Relaxed point defects in Pb4Sn2Sb2O13 (C2221)

Each is one defect in a periodic cell, named by the atoms that it adds and removes. Nearby atoms may have rearranged, and its site needn't be the most stable one. Unless it was free, the lattice is the bulk crystal's, which may come from another functional.

Sn in place of one O atom (O51Pb16Sb8Sn9, charge +2), loosely relaxed in r2SCAN:
84
Lattice="0 -10.6005 0 -10.6025 0 0 0 0 -10.618" pbc="T T T"
O -7.969 -8.503 -10.556
O -4.852 -5.253 -10.575
O -0.575 -5.311 -10.597
O -8.004 -5.281 -10.503
O -2.634 -3.257 -10.519
O -5.297 -7.994 -10.032
O -10.578 -2.716 -9.983
Pb -1.339 -9.56 -9.367
Sb -6.619 -9.258 -9.295
Sn -3.985 -6.595 -9.262
Sb -1.299 -3.998 -9.256
Pb -9.273 -6.735 -9.241
Pb -6.594 -4.051 -9.172
Sn -9.231 -1.326 -9.223
Pb -3.868 -1.533 -8.861
O -7.861 -10.583 -8.489
O -2.565 -5.305 -8.481
O -5.253 -9.99 -8.009
O -3.178 -7.977 -7.956
O -7.347 -7.95 -8.008
O -2.003 -2.658 -7.967
O -0.02 -0.467 -7.989
O -5.289 -5.804 -7.934
O -10.576 -4.695 -7.936
O -8.513 -2.641 -7.867
O -7.98 -5.274 -7.401
O -2.706 -0.037 -7.377
Sb -3.962 -9.245 -6.66
Pb -1.326 -6.724 -6.694
Pb -6.679 -1.344 -6.658
Pb -9.343 -9.248 -6.627
Sn -6.612 -6.632 -6.63
Pb -4.03 -4.055 -6.63
Sb -9.248 -3.978 -6.616
Sn -1.247 -1.323 -6.593
O -5.27 -8.006 -5.882
O -10.557 -2.72 -5.857
O -2.631 -8.529 -5.374
O -2.57 -5.291 -5.382
O -4.733 -0.011 -5.386
O -7.975 -10.583 -5.329
O -0.446 -10.595 -5.282
O -7.95 -7.404 -5.264
O -9.995 -5.291 -5.276
O -5.77 -5.302 -5.302
O -7.94 -3.202 -5.328
O -2.616 -2.131 -5.263
O -5.26 -2.622 -4.751
O -10.582 -7.897 -4.711
Pb -4.025 -6.538 -4.066
Sb -3.975 -1.326 -4.116
Sn -1.32 -9.282 -3.955
Pb -6.668 -9.206 -3.985
Sb -9.264 -6.647 -3.974
Sn -6.607 -3.982 -3.973
Pb -1.243 -4 -4.016
Pb -9.317 -1.295 -3.998
O -2.799 -10.585 -3.276
O -7.993 -5.327 -3.201
O -8.515 -7.945 -2.69
O -5.312 -0.627 -2.674
O -0.043 -10.101 -2.595
O -2.054 -7.922 -2.606
O -10.568 -5.909 -2.635
O -5.266 -4.747 -2.645
O -7.362 -2.692 -2.563
O -3.277 -2.402 -2.519
O -2.543 -5.266 -2.113
O -7.948 -0.026 -2.144
Pb -4.165 -8.523 -1.504
Sn -9.29 -9.251 -1.329
Sb -1.304 -6.613 -1.328
Pb -6.669 -6.503 -1.342
Pb -9.223 -3.993 -1.317
Sn -3.957 -4.013 -1.293
Pb -0.812 -1.47 -1.254
Sb -6.733 -1.322 -1.323
Sn -3.709 -0.679 -1.185
O -5.129 -2.338 -0.621
O -0.05 -7.913 -0.529
O -5.975 -10.557 -0.069
O -2.724 -7.329 -0.112
O -7.939 -2.131 -0.008
O -10.05 -0.053 -0.001

Sn in place of one O atom (O51Pb16Sb8Sn9, charge +4), loosely relaxed in r2SCAN:
84
Lattice="0 -10.6005 0 -10.6025 0 0 0 0 -10.618" pbc="T T T"
O -7.934 -8.493 -10.565
O -7.957 -5.34 -10.59
O -4.88 -5.326 -10.581
O -2.688 -3.197 -10.601
O -5.252 -8.034 -10.027
O -0.018 -2.661 -10.038
Pb -1.355 -9.469 -9.394
Sb -6.611 -9.26 -9.284
Sb -1.334 -3.93 -9.296
Pb -9.253 -6.705 -9.229
Sn -3.98 -6.603 -9.238
Pb -6.591 -4.063 -9.228
Sn -9.266 -1.307 -9.244
Pb -4.07 -1.452 -8.653
O -7.869 -10.578 -8.504
O -2.594 -5.244 -8.512
O -5.255 -9.964 -7.966
O -7.341 -7.932 -8.019
O -0.007 -4.643 -7.96
O -2.047 -2.573 -8.032
O -0.038 -0.395 -8.011
O -3.139 -7.966 -7.936
O -5.287 -5.79 -7.928
O -8.534 -2.603 -7.866
O -7.995 -5.259 -7.417
O -2.743 -0.022 -7.391
Pb -1.318 -6.673 -6.683
Pb -9.366 -9.229 -6.639
Sb -3.958 -9.214 -6.625
Sn -6.621 -6.613 -6.634
Pb -4.071 -4.075 -6.614
Sb -9.272 -3.964 -6.638
Pb -6.74 -1.38 -6.639
Sn -1.256 -1.305 -6.62
O -5.266 -7.97 -5.876
O -10.565 -2.696 -5.861
O -7.993 -10.587 -5.349
O -4.708 -10.568 -5.327
O -0.442 -10.587 -5.298
O -2.63 -8.505 -5.344
O -7.936 -7.39 -5.253
O -10.003 -5.274 -5.287
O -5.755 -5.283 -5.304
O -2.652 -5.328 -5.345
O -7.948 -3.185 -5.339
O -2.617 -2.114 -5.269
O -10.584 -7.874 -4.717
O -5.284 -2.561 -4.719
Pb -4.058 -6.592 -4.057
Pb -9.285 -1.334 -4.074
Sb -3.949 -1.304 -4.086
Sn -1.304 -9.28 -3.963
Pb -6.695 -9.196 -4.003
Sb -9.265 -6.626 -3.981
Sn -6.603 -3.965 -3.969
Pb -1.294 -4.001 -4.026
O -7.997 -5.307 -3.189
O -2.712 -0.039 -3.197
O -8.505 -7.917 -2.692
O -5.299 -4.807 -2.655
O -10.589 -10.062 -2.622
O -2.033 -7.964 -2.56
O -10.561 -5.905 -2.627
O -7.356 -2.64 -2.593
O -3.285 -2.532 -2.565
O -5.172 -0.623 -2.518
O -7.899 -10.589 -2.13
O -2.558 -5.338 -2.141
Pb -4.044 -8.668 -1.426
Pb -6.648 -6.584 -1.365
Pb -0.666 -1.386 -1.449
Sn -9.263 -9.221 -1.329
Sb -1.282 -6.615 -1.318
Sn -3.974 -4.138 -1.31
Pb -9.204 -4.03 -1.349
Sb -6.723 -1.309 -1.305
Sn -3.646 -1.104 -1.061
O -5.195 -2.475 -0.613
O -0.032 -7.903 -0.486
O -2.694 -7.346 -0.081
O -0.6 -5.268 0
O -7.961 -2.113 -0.02
O -10.1 -0.03 -0.039
O -5.903 -0.008 -0.002

Sn in place of one O atom (O51Pb16Sb8Sn9, charge +6), loosely relaxed in r2SCAN:
84
Lattice="0 -10.6005 0 -10.6025 0 0 0 0 -10.618" pbc="T T T"
O -2.637 -7.342 -10.572
O -4.787 -5.315 -10.555
O -2.767 -3.171 -10.577
O -5.911 -0.019 -10.61
O -8.009 -8.515 -10.54
O -5.371 -8.062 -10.1
O -10.433 -2.897 -9.895
Sb -1.378 -3.909 -9.542
Pb -1.243 -9.318 -9.423
Pb -9.187 -6.722 -9.378
Pb -6.573 -3.967 -9.376
Pb -4.058 -1.253 -9.361
Sb -6.666 -9.284 -9.295
Sn -4.103 -6.745 -9.298
Sn -9.267 -1.302 -9.285
O -7.89 -10.587 -8.474
O -1.685 -5.241 -8.145
O -5.327 -9.963 -7.967
O -7.387 -7.925 -8.047
O -10.594 -0.448 -8.013
O -3.27 -7.894 -7.867
O -5.247 -5.839 -7.916
O -1.931 -2.728 -7.943
O -8.454 -2.639 -7.93
O -2.75 -10.512 -7.479
O -7.951 -5.253 -7.446
Pb -1.2 -7.316 -6.786
Pb -9.193 -9.312 -6.675
Pb -6.575 -1.218 -6.658
Sn -1.32 -1.054 -6.658
Sb -4.019 -9.259 -6.633
Sn -6.63 -6.667 -6.638
Pb -4.535 -3.96 -6.595
Sb -8.975 -3.877 -6.567
Sn -1.45 -4.074 -6.436
O -10.581 -2.703 -6.126
O -10.303 -5.196 -5.885
O -5.333 -8.046 -5.827
O -2.649 -8.529 -5.361
O -7.895 -10.559 -5.289
O -0.416 -10.51 -5.297
O -8.036 -7.352 -5.291
O -5.844 -5.279 -5.322
O -2.697 -5.052 -5.287
O -7.882 -3.093 -5.25
O -2.531 -2.141 -5.349
O -4.657 -0.052 -5.324
O -0.054 -7.833 -4.712
O -5.245 -2.662 -4.722
Pb -4.001 -6.612 -4.03
Sb -3.932 -1.395 -4.007
Pb -6.595 -9.266 -3.916
Sn -1.328 -9.28 -3.944
Sb -9.288 -6.731 -3.905
Sn -6.619 -3.996 -3.899
Pb -9.269 -1.221 -3.905
O -8.204 -5.222 -3.362
Pb -1.367 -3.956 -3.381
O -2.669 -0.096 -3.219
O -8.509 -7.975 -2.663
O -0.074 -5.961 -2.692
O -3.246 -2.732 -2.716
O -5.277 -0.669 -2.677
O -0.019 -10.091 -2.63
O -2.147 -7.993 -2.573
O -5.357 -4.904 -2.627
O -7.379 -2.676 -2.572
O -2.614 -5.315 -2.078
O -7.893 -0.029 -2.128
Pb -4.007 -9.292 -1.434
Pb -1.249 -1.177 -1.423
Sn -9.285 -9.308 -1.319
Pb -6.548 -6.687 -1.322
Sb -1.365 -6.695 -1.32
Sn -4.089 -4.01 -1.333
Pb -9.173 -3.898 -1.33
Sb -6.63 -1.339 -1.34
O -0.009 -7.893 -0.57
O -5.329 -2.592 -0.563
O -2.666 -10.574 -0.102
O -7.901 -5.328 -0.068
O -0.636 -5.265 -0.116
O -7.951 -2.083 -0.041
O -10.155 -0.046 -0.025

Sn in place of one O atom (O51Pb16Sb8Sn9, charge -2), relaxed in r2SCAN:
84
Lattice="0 -10.6005 0 -10.6025 0 0 0 0 -10.618" pbc="T T T"
O -7.974 -8.498 -10.574
O -2.695 -3.317 -10.535
O -5.341 -8.016 -10.058
O -0.023 -2.736 -10.039
Sb -6.649 -9.278 -9.3
Pb -9.244 -6.679 -9.284
Sn -4.001 -6.63 -9.303
Pb -6.585 -4.031 -9.294
Sb -1.345 -3.992 -9.288
Sn -9.29 -1.332 -9.295
Pb -1.039 -9.103 -9.084
Pb -4.179 -1.649 -9.016
O -7.909 -10.587 -8.5
O -2.589 -5.322 -8.498
O -5.325 -9.996 -7.965
O -7.378 -7.953 -8.019
O -5.307 -5.823 -7.968
O -0.005 -4.7 -7.968
O -2.074 -2.689 -7.987
O -0.003 -0.526 -7.966
O -3.238 -7.972 -7.94
O -8.546 -2.659 -7.922
O -8.022 -5.296 -7.409
O -2.741 -0.024 -7.335
Pb -9.335 -9.305 -6.651
Pb -1.351 -6.679 -6.651
Sb -3.98 -9.281 -6.648
Sn -6.625 -6.629 -6.645
Sb -9.281 -3.977 -6.648
Pb -4.039 -4.024 -6.643
Pb -6.662 -1.376 -6.649
Sn -1.324 -1.329 -6.64
O -5.293 -8.019 -5.895
O -10.593 -2.723 -5.892
O -2.655 -8.499 -5.376
O -7.957 -3.232 -5.365
O -7.945 -10.596 -5.32
O -7.956 -7.39 -5.27
O -10 -5.31 -5.319
O -5.802 -5.312 -5.314
O -2.659 -5.307 -5.315
O -2.658 -2.118 -5.265
O -4.745 -0.009 -5.32
O -0.471 -0.007 -5.323
O -10.597 -7.889 -4.743
O -5.3 -2.594 -4.742
Pb -6.663 -9.252 -3.981
Sn -1.322 -9.29 -3.999
Sb -9.277 -6.642 -3.99
Pb -4.047 -6.586 -4.012
Sn -6.622 -3.988 -3.987
Pb -1.365 -3.935 -3.97
Pb -9.323 -1.317 -4.002
Sb -3.98 -1.338 -3.988
O -2.746 -10.589 -3.31
O -8.016 -5.326 -3.23
O -10.598 -10.096 -2.68
O -8.544 -7.958 -2.711
O 0 -5.92 -2.665
O -5.306 -4.797 -2.666
O -3.239 -2.657 -2.709
O -5.322 -0.626 -2.669
O -2.071 -7.936 -2.646
O -7.382 -2.662 -2.62
O -2.583 -5.297 -2.139
O -7.899 -0.026 -2.138
Pb -4.164 -8.949 -1.626
Pb -0.988 -1.505 -1.535
Pb -6.582 -6.596 -1.352
Sn -9.291 -9.288 -1.341
Sb -1.341 -6.628 -1.348
Sn -3.996 -3.988 -1.332
Pb -9.249 -3.945 -1.347
Sb -6.648 -1.342 -1.336
O -0.029 -7.89 -0.59
O -5.343 -2.608 -0.578
O -2.706 -7.302 -0.109
O -7.969 -2.128 -0.059
O -7.945 -5.321 -0.022
O -4.865 -5.31 -0.009
O -0.598 -5.312 -0.007
O -10.036 -0.028 -0.026
O -6.009 -0.013 -0.004
Sn -2.718 -0.016 -0.023

Sn in place of one O atom (O51Pb16Sb8Sn9, charge +3, atomic moments summing to 0.6 μB), loosely relaxed in r2SCAN:
84
Lattice="0 -10.6005 0 -10.6025 0 0 0 0 -10.618" pbc="T T T"
O -7.956 -8.503 -10.558
O -4.864 -5.282 -10.577
O -0.582 -5.295 -10.602
O -7.982 -5.306 -10.539
O -2.66 -3.231 -10.543
O -5.283 -8.004 -10.027
O -10.598 -2.691 -10.007
Pb -1.366 -9.513 -9.407
Sb -6.613 -9.259 -9.291
Sn -3.983 -6.595 -9.251
Sb -1.314 -3.968 -9.274
Pb -9.263 -6.714 -9.235
Pb -6.598 -4.054 -9.197
Sn -9.253 -1.317 -9.231
Pb -3.959 -1.518 -8.767
O -7.862 -10.585 -8.501
O -2.576 -5.278 -8.487
O -5.25 -9.984 -7.997
O -7.345 -7.947 -8.008
O -2.018 -2.62 -7.993
O -0.032 -0.418 -8.003
O -3.157 -7.972 -7.95
O -5.287 -5.796 -7.929
O -10.589 -4.672 -7.947
O -8.524 -2.624 -7.867
O -7.986 -5.267 -7.409
O -2.726 -0.034 -7.394
Sb -3.961 -9.232 -6.65
Pb -1.325 -6.702 -6.687
Pb -6.707 -1.359 -6.651
Pb -9.346 -9.233 -6.63
Sn -6.614 -6.625 -6.631
Pb -4.054 -4.074 -6.621
Sb -9.258 -3.97 -6.624
Sn -1.248 -1.311 -6.609
O -5.267 -7.993 -5.881
O -10.56 -2.707 -5.86
O -4.722 -10.594 -5.366
O -2.628 -8.528 -5.365
O -2.609 -5.311 -5.365
O -7.98 -10.58 -5.341
O -0.446 -10.593 -5.285
O -7.943 -7.396 -5.257
O -9.999 -5.282 -5.279
O -5.761 -5.295 -5.302
O -7.94 -3.199 -5.333
O -2.612 -2.117 -5.266
O -10.583 -7.886 -4.712
O -5.274 -2.594 -4.738
Pb -4.043 -6.563 -4.051
Sb -3.965 -1.317 -4.109
Sn -1.314 -9.281 -3.956
Pb -6.677 -9.196 -3.991
Sb -9.264 -6.637 -3.975
Sn -6.603 -3.976 -3.968
Pb -1.268 -4 -4.024
Pb -9.304 -1.309 -4.039
O -7.995 -5.318 -3.193
O -2.771 -0.006 -3.235
O -8.512 -7.935 -2.691
O -0.023 -10.09 -2.604
O -2.042 -7.939 -2.584
O -10.563 -5.906 -2.629
O -5.273 -4.773 -2.65
O -7.357 -2.675 -2.57
O -5.252 -0.621 -2.606
O -3.281 -2.457 -2.539
O -2.548 -5.294 -2.12
O -7.932 -0.012 -2.139
Pb -4.098 -8.605 -1.456
Sn -9.28 -9.239 -1.329
Sb -1.295 -6.612 -1.322
Pb -6.652 -6.541 -1.343
Sn -3.961 -4.061 -1.296
Pb -9.207 -4.014 -1.339
Pb -0.743 -1.446 -1.349
Sb -6.732 -1.315 -1.316
Sn -3.683 -0.863 -1.143
O -5.152 -2.389 -0.617
O -0.045 -7.911 -0.505
O -5.938 -10.573 -0.05
O -2.706 -7.333 -0.091
O -7.948 -2.119 -0.01
O -10.084 -0.046 -0.021

Sn in place of one O atom (O51Pb16Sb8Sn9, charge +5, atomic moments summing to 0.8 μB), loosely relaxed in r2SCAN:
84
Lattice="0 -10.6005 0 -10.6025 0 0 0 0 -10.618" pbc="T T T"
O -5.916 -10.594 -10.592
O -7.99 -8.478 -10.55
O -4.784 -5.276 -10.567
O -10.151 -0.011 -10.615
O -5.329 -8.006 -10.032
O -10.531 -2.851 -9.931
Sb -1.456 -3.938 -9.602
Pb -1.225 -9.352 -9.432
Pb -9.173 -6.72 -9.373
Pb -6.534 -3.996 -9.352
Pb -4.086 -1.22 -9.379
Sb -6.648 -9.243 -9.289
Sn -3.987 -6.644 -9.276
Sn -9.282 -1.322 -9.273
O -7.913 -10.556 -8.483
O -2.33 -5.361 -8.537
O -5.342 -9.985 -7.959
O -7.398 -7.918 -8.022
O -0.035 -0.543 -7.982
O -3.245 -7.965 -7.901
O -5.234 -5.804 -7.918
O -1.922 -2.939 -7.88
O -8.506 -2.627 -7.862
O -2.755 -0.008 -7.453
O -7.974 -5.26 -7.445
Pb -1.198 -7.482 -6.815
Pb -9.198 -9.355 -6.672
Sn -1.301 -4.558 -6.66
Sb -4.011 -9.297 -6.65
Sn -6.587 -6.642 -6.64
Pb -4.456 -3.822 -6.564
Pb -6.601 -1.212 -6.639
Sn -1.343 -1.227 -6.621
Sb -8.957 -3.905 -6.493
O -0.079 -2.948 -6.056
O -5.274 -8.019 -5.856
O -2.586 -8.58 -5.421
O -9.98 -5.303 -5.445
O -7.906 -10.537 -5.267
O -7.955 -7.384 -5.278
O -5.812 -5.237 -5.328
O -2.692 -4.914 -5.293
O -2.621 -2.059 -5.257
O -4.708 -0.001 -5.301
O -0.418 -0.012 -5.294
O -7.865 -3.064 -5.218
O -0.02 -7.886 -4.749
O -5.272 -2.605 -4.686
Sn -1.297 -9.309 -3.958
Sb -9.286 -6.654 -3.986
Pb -3.973 -6.536 -4.05
Sb -3.971 -1.318 -3.966
Pb -6.625 -9.161 -3.927
Sn -6.6 -3.984 -3.884
Pb -9.258 -1.204 -3.86
Pb -1.407 -3.804 -3.519
O -8.072 -5.284 -3.255
O -2.695 -0.024 -3.182
O -8.552 -7.951 -2.706
O -0.055 -5.926 -2.725
O -3.273 -2.668 -2.697
O -0.003 -10.099 -2.627
O -2.113 -7.963 -2.641
O -5.307 -4.898 -2.648
O -7.369 -2.661 -2.555
O -5.299 -0.612 -2.641
O -2.591 -5.27 -2.105
O -7.906 -0.008 -2.111
Pb -3.981 -9.168 -1.405
Sb -1.345 -6.668 -1.379
Pb -9.179 -3.929 -1.358
Pb -1.269 -1.176 -1.402
Sn -9.285 -9.271 -1.327
Pb -6.546 -6.671 -1.336
Sn -4.08 -3.983 -1.346
Sb -6.643 -1.314 -1.322
O -0.017 -7.883 -0.571
O -5.346 -2.577 -0.558
O -2.672 -10.534 -0.089
O -2.658 -7.375 -0.06
O -0.601 -5.274 -0.12
O -7.893 -5.334 -0.048
O -2.755 -3.079 -0.031
O -7.966 -2.069 -0.027

Sn in place of one O atom (O51Pb16Sb8Sn9, charge -1, atomic moments summing to 0.7 μB), loosely relaxed in r2SCAN:
84
Lattice="0 -10.6005 0 -10.6025 0 0 0 0 -10.618" pbc="T T T"
O -7.982 -8.49 -10.567
O -2.701 -3.281 -10.517
O -5.339 -8.021 -10.062
O -0.025 -2.724 -10.031
Sb -6.651 -9.278 -9.299
Pb -9.252 -6.682 -9.272
Sn -3.997 -6.637 -9.304
Pb -6.589 -4.046 -9.282
Sb -1.344 -3.991 -9.287
Sn -9.267 -1.345 -9.282
Pb -1.034 -9.245 -9.212
Pb -4.193 -1.701 -8.905
O -7.92 -10.578 -8.49
O -2.584 -5.328 -8.505
O -5.326 -10.005 -7.968
O -7.376 -7.952 -8.019
O -3.23 -7.985 -7.954
O -5.303 -5.82 -7.967
O 0 -4.696 -7.974
O -2.074 -2.694 -7.976
O -0.011 -0.53 -7.981
O -8.527 -2.666 -7.915
O -8.022 -5.301 -7.414
O -2.745 -0.041 -7.377
Pb -9.343 -9.293 -6.651
Sb -3.977 -9.285 -6.658
Pb -1.344 -6.703 -6.676
Sn -6.62 -6.632 -6.646
Sb -9.28 -3.981 -6.646
Pb -4.019 -4.048 -6.616
Pb -6.673 -1.37 -6.624
Sn -1.323 -1.331 -6.634
O -5.287 -8.021 -5.896
O -10.586 -2.719 -5.894
O -2.644 -8.51 -5.391
O -7.959 -3.226 -5.359
O -7.987 -10.568 -5.324
O -7.957 -7.397 -5.275
O -10.003 -5.311 -5.321
O -5.799 -5.312 -5.313
O -2.578 -5.319 -5.323
O -2.65 -2.108 -5.251
O -4.731 -0.011 -5.324
O -0.464 -0.005 -5.326
O -10.591 -7.893 -4.741
O -5.295 -2.588 -4.74
Sn -1.322 -9.29 -4.002
Pb -6.667 -9.234 -3.991
Sb -9.277 -6.638 -3.993
Pb -4.033 -6.562 -4.031
Sn -6.617 -3.984 -3.985
Pb -1.354 -3.92 -3.955
Pb -9.319 -1.321 -4.014
Sb -3.977 -1.33 -3.977
O -2.749 -10.571 -3.281
O -8.015 -5.322 -3.226
O -10.599 -10.087 -2.668
O -8.527 -7.951 -2.718
O -2.067 -7.928 -2.652
O -10.596 -5.923 -2.66
O -5.299 -4.796 -2.664
O -3.232 -2.639 -2.691
O -5.319 -0.613 -2.66
O -7.38 -2.662 -2.617
O -2.581 -5.292 -2.128
O -7.908 -0.031 -2.142
Pb -4.167 -8.838 -1.674
Pb -0.906 -1.438 -1.473
Sn -9.269 -9.273 -1.352
Pb -6.592 -6.573 -1.35
Pb -9.244 -3.946 -1.352
Sb -1.337 -6.624 -1.348
Sn -3.993 -3.976 -1.325
Sb -6.648 -1.339 -1.335
O -0.034 -7.904 -0.59
O -5.338 -2.595 -0.565
O -2.71 -7.341 -0.123
O -7.98 -2.129 -0.067
Sn -2.941 -0.104 -0.114
O -7.986 -5.327 0
O -4.856 -5.31 -0.008
O -0.601 -5.312 -0.005
O -10.04 -0.019 -0.016
O -6.032 -0.013 -0.001

Sn in place of one Pb atom (O52Pb15Sb8Sn9, charge +2), loosely relaxed in r2SCAN:
84
Lattice="0 -10.6005 0 -10.6025 0 0 0 0 -10.618" pbc="T T T"
O -7.945 -8.51 -10.607
O -4.783 -5.352 -10.596
O -0.597 -5.342 -10.595
O -2.627 -3.198 -10.606
O -5.898 -0.009 -10.614
O -2.486 -7.607 -10.505
O -5.283 -8.038 -10.05
O -0.028 -2.674 -10.052
Sn -1.143 -9.405 -9.779
Sb -6.642 -9.257 -9.301
Sn -3.944 -6.691 -9.258
Pb -6.459 -4.016 -9.332
Sb -1.325 -3.962 -9.295
Sn -9.343 -1.25 -9.325
Pb -9.167 -6.574 -9.21
Pb -3.92 -1.348 -9.212
O -7.977 -10.524 -8.537
O -2.583 -5.289 -8.523
O -0.335 -0.075 -8.271
O -2.032 -2.591 -8.052
O -3.089 -8.097 -7.987
O -7.371 -7.894 -8.045
O -10.582 -4.674 -7.984
O -5.358 -9.973 -7.945
O -5.245 -5.84 -7.947
O -8.692 -2.453 -7.826
O -8.007 -5.219 -7.427
O -2.888 -0.116 -7.371
Pb -1.362 -6.692 -6.656
Pb -4.079 -4.009 -6.65
Pb -6.716 -1.363 -6.681
Sn -1.358 -1.245 -6.666
Sb -3.984 -9.28 -6.634
Pb -9.309 -9.161 -6.608
Sn -6.61 -6.592 -6.645
Sb -9.299 -3.92 -6.637
O -5.267 -7.984 -5.908
O -0.06 -2.684 -5.911
O -0.439 -10.568 -5.385
O -2.635 -8.523 -5.366
O -7.962 -3.185 -5.365
O -7.959 -10.551 -5.328
O -7.968 -7.375 -5.293
O -10.02 -5.267 -5.296
O -5.761 -5.283 -5.316
O -2.688 -5.298 -5.341
O -4.726 -10.554 -5.242
O -2.628 -2.085 -5.24
O -10.6 -7.858 -4.74
O -5.3 -2.573 -4.744
Pb -1.364 -3.898 -4.078
Sn -1.305 -9.286 -3.989
Pb -6.599 -9.243 -4.002
Sb -9.274 -6.616 -3.976
Pb -4.053 -6.579 -3.97
Sn -6.617 -3.97 -3.984
Pb -9.323 -1.269 -4.001
Sb -3.978 -1.341 -3.981
O -8.014 -5.305 -3.212
O -2.685 -0.042 -3.188
O -10.557 -10.095 -2.707
O -8.517 -7.931 -2.711
O -5.297 -4.804 -2.662
O -3.232 -2.669 -2.694
O -10.552 -5.998 -2.552
O -7.372 -2.668 -2.592
O -5.265 -0.632 -2.607
O -2.036 -8.02 -2.53
O -7.862 -0.038 -2.139
O -2.636 -5.415 -2.035
Pb -1.317 -1.463 -1.45
Sn -9.215 -9.296 -1.401
Pb -4.018 -9.27 -1.419
Pb -9.203 -3.932 -1.365
Sb -1.327 -6.662 -1.294
Pb -6.535 -6.621 -1.349
Sn -3.988 -4.008 -1.324
Sb -6.629 -1.354 -1.315
O -5.348 -2.645 -0.551
O -0.081 -8.065 -0.416
O -10.211 -10.565 -0.084
O -2.545 -10.547 -0.019
O -7.875 -5.279 -0.014
O -7.993 -2.046 -0.044

Sn in place of one Pb atom (O52Pb15Sb8Sn9, charge +1, atomic moments summing to 0.8 μB), loosely relaxed in r2SCAN:
84
Lattice="0 -10.6005 0 -10.6025 0 0 0 0 -10.618" pbc="T T T"
O -2.471 -10.523 -10.587
O -7.966 -8.508 -10.59
O -4.828 -5.3 -10.614
O -0.606 -5.332 -10.608
O -2.626 -3.19 -10.606
O -5.315 -8.018 -10.053
O -0.007 -2.711 -10.06
Sn -1.026 -9.464 -9.576
Sb -6.644 -9.264 -9.302
Sn -3.989 -6.63 -9.286
Pb -6.504 -3.976 -9.328
Sb -1.327 -3.962 -9.299
Sn -9.288 -1.325 -9.301
Pb -9.202 -6.603 -9.222
Pb -3.889 -1.313 -9.226
O -7.922 -10.571 -8.524
O -2.602 -5.267 -8.524
O -0.14 -0.38 -8.131
O -5.312 -9.982 -7.978
O -7.378 -7.927 -8.032
O -5.303 -5.8 -7.968
O -10.595 -4.678 -7.979
O -2.063 -2.614 -8.042
O -3.22 -7.932 -7.902
O -8.578 -2.585 -7.878
O -2.75 -10.593 -7.439
O -8.033 -5.279 -7.417
Pb -1.412 -6.722 -6.711
Pb -4.08 -4.004 -6.664
Pb -6.687 -1.368 -6.664
Sn -1.333 -1.282 -6.66
Sb -3.98 -9.262 -6.65
Pb -9.344 -9.216 -6.617
Sn -6.617 -6.612 -6.645
Sb -9.288 -3.954 -6.637
O -5.31 -8.024 -5.889
O -0.015 -2.692 -5.913
O -0.452 -10.58 -5.352
O -2.645 -8.518 -5.366
O -2.7 -5.309 -5.354
O -7.951 -3.201 -5.366
O -7.97 -10.571 -5.324
O -4.7 -10.585 -5.3
O -7.965 -7.386 -5.276
O -10.014 -5.268 -5.28
O -5.769 -5.295 -5.318
O -2.639 -2.079 -5.263
O -10.59 -7.88 -4.739
O -5.289 -2.581 -4.74
Pb -1.36 -3.947 -4.056
Sn -1.311 -9.281 -3.988
Pb -6.618 -9.234 -3.995
Sb -9.279 -6.627 -3.977
Pb -4.056 -6.578 -3.969
Sn -6.616 -3.975 -3.986
Pb -9.33 -1.282 -3.984
Sb -3.973 -1.332 -3.987
O -8.011 -5.315 -3.207
O -2.688 -0.034 -3.193
O -10.586 -10.105 -2.677
O -8.528 -7.935 -2.699
O -5.293 -4.794 -2.669
O -3.223 -2.641 -2.693
O -5.295 -0.614 -2.657
O -2.07 -7.975 -2.589
O -10.579 -5.973 -2.589
O -7.37 -2.659 -2.606
O -2.61 -5.347 -2.097
O -7.896 -0.033 -2.125
Sn -9.258 -9.282 -1.375
Pb -9.227 -3.934 -1.363
Pb -1.314 -1.401 -1.438
Pb -3.925 -9.197 -1.336
Pb -6.558 -6.605 -1.346
Sb -1.353 -6.649 -1.309
Sn -3.986 -3.985 -1.334
Sb -6.624 -1.334 -1.337
O -5.328 -2.605 -0.573
O -0.129 -8.044 -0.494
O -7.97 -2.075 -0.063
O -10.151 -10.566 -0.004
O -5.906 -10.598 -0.009
O -2.64 -7.452 -0.007
O -7.907 -5.274 -0.013
